Relaxed point defects in Ta6CN2 (P-31m)

Each is one defect in a periodic cell, named by the atoms that it adds and removes. Nearby atoms may have rearranged, and its site needn't be the most stable one. Unless it was free, the lattice is the bulk crystal's, which may come from another functional.

One interstitial Ge atom (C8GeN16Ta48), relaxed in r2SCAN with the lattice free:
73
Lattice="0 0 -9.9174 -5.3553 -9.2757 0 -5.3553 9.2757 0" pbc="T T T"
Ta -6.255 -4.642 -8.744
Ta -3.555 -3.077 -8.729
Ta -6.252 -1.57 -8.708
Ta -8.917 -0.062 -8.729
Ta -3.581 -0.015 -8.708
Ta -6.263 1.52 -8.708
Ta -0.92 1.518 -8.744
Ta -8.922 3.058 -8.744
Ta -3.625 3.074 -8.729
Ta -6.263 4.623 -8.699
Ta -3.584 6.155 -8.699
Ta -6.25 7.708 -8.699
N -5.366 -6.206 -7.628
N -5.362 -3.083 -7.492
N -8.035 -1.589 -7.455
N -2.674 -1.551 -7.455
N -8.018 1.505 -7.492
N -2.717 1.512 -7.492
N -5.388 3.074 -7.455
N -5.366 6.162 -7.459
Ta -4.315 -4.59 -6.387
Ta -9.847 1.353 -6.387
Ta -1.935 3.172 -6.387
Ta -7.123 -3.094 -6.195
Ta -4.465 -1.55 -6.213
Ta -7.139 -0.038 -6.213
Ta -1.826 -0.008 -6.195
Ta -4.493 1.522 -6.213
Ta -7.147 3.036 -6.195
Ta -4.504 4.619 -6.201
Ta -7.133 6.187 -6.201
Ta -4.46 7.68 -6.201
Ge -5.366 -6.206 -4.979
C -5.366 -0.022 -4.979
C -8.021 4.629 -4.979
C -2.71 4.629 -4.979
C -5.366 9.228 -4.979
Ta -3.608 -3.094 -3.763
Ta -8.905 -0.008 -3.763
Ta -3.584 3.036 -3.763
Ta -6.227 4.619 -3.758
Ta -3.598 6.187 -3.758
Ta -6.271 7.68 -3.758
Ta -6.267 -1.55 -3.745
Ta -3.592 -0.038 -3.745
Ta -6.238 1.522 -3.745
Ta -6.416 -4.59 -3.571
Ta -0.884 1.353 -3.571
Ta -8.797 3.172 -3.571
N -5.37 -3.083 -2.466
N -8.057 -1.551 -2.503
N -2.696 -1.589 -2.503
N -8.014 1.512 -2.466
N -2.713 1.505 -2.466
N -5.344 3.074 -2.503
N -5.366 6.162 -2.499
N -5.366 -6.206 -2.331
Ta -4.479 -1.57 -1.25
Ta -7.15 -0.015 -1.25
Ta -4.468 1.52 -1.25
Ta -4.469 4.623 -1.26
Ta -7.147 6.155 -1.26
Ta -4.481 7.708 -1.26
Ta -4.477 -4.642 -1.214
Ta -7.176 -3.077 -1.229
Ta -1.814 -0.062 -1.229
Ta -9.811 1.518 -1.214
Ta -7.106 3.074 -1.229
Ta -1.809 3.058 -1.214
C -5.366 -0.022 -0.02
C -8.023 4.627 -0.02
C -2.708 4.627 -0.02
C -5.366 9.231 -0.02
